Relaxed structures from a DFT study of these cases:
- the reaction HfCl4 → HfCl3* + Cl* on bare Ru(0001)
- HfCl4 adsorbed on bare Ru(0001)

They can include metastable forms and reference structures, such as a clean host or a free molecule. Learned potentials proposed many of the starting structures, and made any amorphous part.

A slab (Cl4HfRu64), relaxed in r2SCAN+rVV10 with the first 32 atoms held:
69
Lattice="10.788 0 0 -5.394 9.3427 0 0 0 25" pbc="T T F"
Ru 0 1.557 6
Ru 2.697 1.557 6
Ru 5.394 1.557 6
Ru 8.091 1.557 6
Ru -1.348 3.893 6
Ru 1.348 3.893 6
Ru 4.045 3.893 6
Ru 6.743 3.893 6
Ru -2.697 6.228 6
Ru 0 6.228 6
Ru 2.697 6.228 6
Ru 5.394 6.228 6
Ru -4.045 8.564 6
Ru -1.348 8.564 6
Ru 1.348 8.564 6
Ru 4.045 8.564 6
Ru 1.348 0.779 8.126
Ru 4.045 0.779 8.126
Ru 6.743 0.779 8.126
Ru 9.44 0.779 8.126
Ru 0 3.114 8.126
Ru 2.697 3.114 8.126
Ru 5.394 3.114 8.126
Ru 8.091 3.114 8.126
Ru -1.348 5.45 8.126
Ru 1.348 5.45 8.126
Ru 4.045 5.45 8.126
Ru 6.743 5.45 8.126
Ru -2.697 7.786 8.126
Ru 0 7.786 8.126
Ru 2.697 7.786 8.126
Ru 5.394 7.786 8.126
Ru 1.335 3.898 10.205
Ru 4.051 3.895 10.235
Ru -1.352 8.558 10.24
Ru 4.048 8.564 10.25
Ru 0.003 1.558 10.262
Ru 2.697 1.553 10.258
Ru 5.391 1.566 10.266
Ru 8.09 1.554 10.266
Ru -1.358 3.894 10.263
Ru 6.747 3.893 10.252
Ru -2.703 6.233 10.27
Ru 0.001 6.235 10.262
Ru 2.697 6.228 10.26
Ru 5.39 6.233 10.259
Ru -4.048 8.569 10.26
Ru 1.347 8.566 10.253
Ru 4.082 0.731 12.328
Ru 6.775 0.775 12.292
Ru 9.417 0.785 12.297
Ru -0.011 3.136 12.296
Ru 8.112 3.111 12.297
Ru 2.67 3.167 12.272
Ru 1.355 5.441 12.304
Ru -1.349 5.455 12.301
Ru 4.018 5.47 12.304
Ru 6.757 5.468 12.295
Ru -2.701 7.749 12.298
Ru 0 7.751 12.293
Ru 2.701 7.789 12.303
Ru 5.384 7.761 12.3
Ru 1.323 0.781 12.361
Ru 5.403 3.137 12.356
Cl 4.383 0.245 14.709
Hf 3.113 2.425 14.664
Cl 1.114 0.908 14.806
Cl 5.416 3.414 14.802
Cl 2.22 3.959 16.186

A slab (Cl4HfRu64), relaxed in r2SCAN+rVV10 with the first 32 atoms held:
69
Lattice="10.788 0 0 -5.394 9.3427 0 0 0 25" pbc="T T F"
Ru 0 1.557 6
Ru 2.697 1.557 6
Ru 5.394 1.557 6
Ru 8.091 1.557 6
Ru -1.348 3.893 6
Ru 1.348 3.893 6
Ru 4.045 3.893 6
Ru 6.743 3.893 6
Ru -2.697 6.228 6
Ru 0 6.228 6
Ru 2.697 6.228 6
Ru 5.394 6.228 6
Ru -4.045 8.564 6
Ru -1.348 8.564 6
Ru 1.348 8.564 6
Ru 4.045 8.564 6
Ru 1.348 0.779 8.126
Ru 4.045 0.779 8.126
Ru 6.743 0.779 8.126
Ru 9.44 0.779 8.126
Ru 0 3.114 8.126
Ru 2.697 3.114 8.126
Ru 5.394 3.114 8.126
Ru 8.091 3.114 8.126
Ru -1.348 5.45 8.126
Ru 1.348 5.45 8.126
Ru 4.045 5.45 8.126
Ru 6.743 5.45 8.126
Ru -2.697 7.786 8.126
Ru 0 7.786 8.126
Ru 2.697 7.786 8.126
Ru 5.394 7.786 8.126
Ru 2.661 1.574 10.211
Ru 5.426 1.575 10.213
Ru -1.351 8.538 10.201
Ru -0.006 1.553 10.271
Ru 8.093 1.553 10.271
Ru -1.351 3.89 10.282
Ru 1.344 3.895 10.265
Ru 4.044 3.893 10.256
Ru 6.742 3.894 10.265
Ru -2.707 6.226 10.256
Ru 0.006 6.225 10.257
Ru 2.693 6.234 10.258
Ru 5.394 6.233 10.257
Ru -4.045 8.567 10.281
Ru 1.345 8.566 10.281
Ru 4.043 8.569 10.256
Ru 4.042 0.789 12.153
Ru 9.436 0.78 12.305
Ru -0.024 3.122 12.307
Ru 2.711 3.147 12.333
Ru 5.374 3.149 12.333
Ru 8.11 3.122 12.307
Ru -1.351 5.408 12.295
Ru 1.343 5.451 12.294
Ru 4.043 5.491 12.293
Ru 6.741 5.453 12.294
Ru -2.69 7.768 12.322
Ru -0.013 7.768 12.325
Ru 2.717 7.777 12.304
Ru 5.369 7.774 12.304
Ru 1.342 0.78 12.377
Ru 6.743 0.779 12.378
Hf 4.048 0.717 14.548
Cl 4.041 3.239 14.626
Cl -1.335 7.54 14.614
Cl 1.602 0.737 14.932
Cl 6.493 0.757 14.93

A slab (Cl4HfRu64), relaxed in r2SCAN+rVV10 with the first 32 atoms held:
69
Lattice="10.788 0 0 -5.394 9.3427 0 0 0 25" pbc="T T F"
Ru 0 1.557 6
Ru 2.697 1.557 6
Ru 5.394 1.557 6
Ru 8.091 1.557 6
Ru -1.348 3.893 6
Ru 1.348 3.893 6
Ru 4.045 3.893 6
Ru 6.743 3.893 6
Ru -2.697 6.228 6
Ru 0 6.228 6
Ru 2.697 6.228 6
Ru 5.394 6.228 6
Ru -4.045 8.564 6
Ru -1.348 8.564 6
Ru 1.348 8.564 6
Ru 4.045 8.564 6
Ru 1.348 0.779 8.126
Ru 4.045 0.779 8.126
Ru 6.743 0.779 8.126
Ru 9.44 0.779 8.126
Ru 0 3.114 8.126
Ru 2.697 3.114 8.126
Ru 5.394 3.114 8.126
Ru 8.091 3.114 8.126
Ru -1.348 5.45 8.126
Ru 1.348 5.45 8.126
Ru 4.045 5.45 8.126
Ru 6.743 5.45 8.126
Ru -2.697 7.786 8.126
Ru 0 7.786 8.126
Ru 2.697 7.786 8.126
Ru 5.394 7.786 8.126
Ru 2.663 1.572 10.218
Ru 5.422 1.576 10.207
Ru -1.354 8.537 10.205
Ru -0.009 1.555 10.264
Ru 8.089 1.551 10.276
Ru -1.349 3.892 10.283
Ru 1.345 3.895 10.262
Ru 4.043 3.893 10.256
Ru 6.742 3.894 10.27
Ru -2.708 6.225 10.256
Ru 0.002 6.224 10.258
Ru 2.693 6.232 10.257
Ru 5.394 6.234 10.258
Ru -4.043 8.567 10.28
Ru 1.345 8.567 10.274
Ru 4.046 8.569 10.254
Ru 4.051 0.778 12.159
Ru 9.429 0.78 12.304
Ru -0.029 3.125 12.306
Ru 5.371 3.143 12.333
Ru 8.111 3.124 12.307
Ru 2.718 3.151 12.333
Ru -1.355 5.415 12.3
Ru 6.738 5.449 12.296
Ru 1.333 5.459 12.293
Ru 4.047 5.493 12.292
Ru -2.681 7.758 12.348
Ru 0.014 7.772 12.299
Ru 2.713 7.778 12.302
Ru 5.371 7.776 12.302
Ru 1.326 0.789 12.371
Ru 6.728 0.771 12.375
Hf 3.828 0.691 14.556
Cl 3.991 3.222 14.62
Cl -1.889 7.582 14.778
Cl 6.276 0.572 14.939
Cl 1.377 0.952 14.877

A slab (Cl4HfRu64), relaxed in r2SCAN+rVV10 with the first 32 atoms held:
69
Lattice="10.788 0 0 -5.394 9.3427 0 0 0 25" pbc="T T F"
Ru 0 1.557 6
Ru 2.697 1.557 6
Ru 5.394 1.557 6
Ru 8.091 1.557 6
Ru -1.348 3.893 6
Ru 1.348 3.893 6
Ru 4.045 3.893 6
Ru 6.743 3.893 6
Ru -2.697 6.228 6
Ru 0 6.228 6
Ru 2.697 6.228 6
Ru 5.394 6.228 6
Ru -4.045 8.564 6
Ru -1.348 8.564 6
Ru 1.348 8.564 6
Ru 4.045 8.564 6
Ru 1.348 0.779 8.126
Ru 4.045 0.779 8.126
Ru 6.743 0.779 8.126
Ru 9.44 0.779 8.126
Ru 0 3.114 8.126
Ru 2.697 3.114 8.126
Ru 5.394 3.114 8.126
Ru 8.091 3.114 8.126
Ru -1.348 5.45 8.126
Ru 1.348 5.45 8.126
Ru 4.045 5.45 8.126
Ru 6.743 5.45 8.126
Ru -2.697 7.786 8.126
Ru 0 7.786 8.126
Ru 2.697 7.786 8.126
Ru 5.394 7.786 8.126
Ru -0.008 1.563 10.24
Ru 5.402 1.568 10.206
Ru 2.691 6.227 10.25
Ru -1.355 8.558 10.235
Ru 2.689 1.559 10.258
Ru 8.092 1.554 10.263
Ru -1.347 3.896 10.271
Ru 1.35 3.893 10.26
Ru 4.041 3.889 10.262
Ru 6.743 3.9 10.263
Ru -2.703 6.225 10.251
Ru 0.001 6.228 10.26
Ru 5.387 6.232 10.265
Ru -4.041 8.563 10.267
Ru 1.345 8.564 10.259
Ru 4.044 8.564 10.253
Ru 1.281 0.77 12.329
Ru 4.098 0.775 12.271
Ru 6.725 0.777 12.305
Ru 9.402 0.795 12.292
Ru -0.035 3.136 12.298
Ru 5.412 3.114 12.296
Ru 8.089 3.114 12.301
Ru -1.348 5.428 12.295
Ru 6.723 5.433 12.297
Ru 1.326 5.47 12.3
Ru 4.054 5.465 12.298
Ru 0.024 7.803 12.303
Ru 2.691 7.781 12.303
Ru 5.367 7.76 12.294
Ru 2.704 3.136 12.362
Ru -2.687 7.767 12.354
Cl 0.715 0.743 14.71
Hf 3.238 0.769 14.664
Cl 2.911 3.255 14.809
Cl -2.444 7.62 14.8
Cl 5.018 0.778 16.18

A slab (Cl4HfRu64), relaxed in r2SCAN+rVV10 with the first 32 atoms held:
69
Lattice="10.788 0 0 -5.394 9.3427 0 0 0 25" pbc="T T F"
Ru 0 1.557 6
Ru 2.697 1.557 6
Ru 5.394 1.557 6
Ru 8.091 1.557 6
Ru -1.348 3.893 6
Ru 1.348 3.893 6
Ru 4.045 3.893 6
Ru 6.743 3.893 6
Ru -2.697 6.228 6
Ru 0 6.228 6
Ru 2.697 6.228 6
Ru 5.394 6.228 6
Ru -4.045 8.564 6
Ru -1.348 8.564 6
Ru 1.348 8.564 6
Ru 4.045 8.564 6
Ru 1.348 0.779 8.126
Ru 4.045 0.779 8.126
Ru 6.743 0.779 8.126
Ru 9.44 0.779 8.126
Ru 0 3.114 8.126
Ru 2.697 3.114 8.126
Ru 5.394 3.114 8.126
Ru 8.091 3.114 8.126
Ru -1.348 5.45 8.126
Ru 1.348 5.45 8.126
Ru 4.045 5.45 8.126
Ru 6.743 5.45 8.126
Ru -2.697 7.786 8.126
Ru 0 7.786 8.126
Ru 2.697 7.786 8.126
Ru 5.394 7.786 8.126
Ru -0.011 1.566 10.206
Ru 5.399 1.563 10.239
Ru 2.699 6.227 10.25
Ru -4.045 8.559 10.236
Ru 2.7 1.56 10.259
Ru 8.086 1.553 10.262
Ru -1.354 3.901 10.263
Ru 1.349 3.89 10.262
Ru 4.04 3.893 10.26
Ru 6.736 3.897 10.27
Ru -2.695 6.224 10.252
Ru 0.002 6.232 10.266
Ru 5.389 6.229 10.259
Ru -1.358 8.563 10.266
Ru 1.346 8.565 10.253
Ru 4.046 8.564 10.26
Ru 1.289 0.775 12.274
Ru 4.105 0.771 12.326
Ru 6.773 0.796 12.293
Ru 9.451 0.777 12.304
Ru -0.024 3.113 12.296
Ru 5.424 3.137 12.297
Ru 8.087 3.114 12.3
Ru -1.335 5.433 12.297
Ru 6.735 5.427 12.295
Ru 1.332 5.466 12.297
Ru 4.061 5.47 12.3
Ru 0.02 7.76 12.292
Ru 2.696 7.781 12.303
Ru 5.363 7.801 12.304
Ru 2.683 3.135 12.361
Ru -2.713 7.766 12.356
Cl 4.679 0.744 14.709
Hf 2.158 0.766 14.666
Cl 2.485 3.253 14.808
Cl -2.954 7.616 14.801
Cl 0.388 0.778 16.192

A slab (Cl4HfRu64), relaxed in r2SCAN+rVV10 with the first 32 atoms held:
69
Lattice="10.788 0 0 -5.394 9.3427 0 0 0 25" pbc="T T F"
Ru 0 1.557 6
Ru 2.697 1.557 6
Ru 5.394 1.557 6
Ru 8.091 1.557 6
Ru -1.348 3.893 6
Ru 1.348 3.893 6
Ru 4.045 3.893 6
Ru 6.743 3.893 6
Ru -2.697 6.228 6
Ru 0 6.228 6
Ru 2.697 6.228 6
Ru 5.394 6.228 6
Ru -4.045 8.564 6
Ru -1.348 8.564 6
Ru 1.348 8.564 6
Ru 4.045 8.564 6
Ru 1.348 0.779 8.126
Ru 4.045 0.779 8.126
Ru 6.743 0.779 8.126
Ru 9.44 0.779 8.126
Ru 0 3.114 8.126
Ru 2.697 3.114 8.126
Ru 5.394 3.114 8.126
Ru 8.091 3.114 8.126
Ru -1.348 5.45 8.126
Ru 1.348 5.45 8.126
Ru 4.045 5.45 8.126
Ru 6.743 5.45 8.126
Ru -2.697 7.786 8.126
Ru 0 7.786 8.126
Ru 2.697 7.786 8.126
Ru 5.394 7.786 8.126
Ru 4.029 3.896 10.232
Ru 6.755 3.9 10.209
Ru -1.344 8.557 10.233
Ru -0.01 1.558 10.265
Ru 2.693 1.571 10.262
Ru 5.397 1.557 10.253
Ru 8.083 1.555 10.275
Ru -1.34 3.894 10.265
Ru 1.341 3.893 10.256
Ru -2.697 6.225 10.255
Ru -0.002 6.23 10.27
Ru 2.694 6.233 10.256
Ru 5.393 6.228 10.255
Ru -4.054 8.561 10.25
Ru 1.346 8.571 10.261
Ru 4.043 8.568 10.25
Ru 1.327 0.76 12.311
Ru 4.004 0.755 12.301
Ru 9.439 0.78 12.303
Ru -0.033 3.122 12.302
Ru 8.098 3.131 12.302
Ru 5.417 3.181 12.269
Ru -1.353 5.434 12.301
Ru 6.735 5.436 12.298
Ru 1.33 5.469 12.296
Ru 4.062 5.471 12.3
Ru 0.026 7.748 12.299
Ru -2.692 7.78 12.302
Ru 2.704 7.769 12.299
Ru 5.356 7.77 12.297
Ru 6.743 0.763 12.375
Ru 2.688 3.145 12.373
Cl -2.646 9.29 14.252
Hf 4.999 2.487 14.618
Cl 6.4 0.496 14.881
Cl 2.69 3.23 14.896
Cl 6.127 3.992 15.991
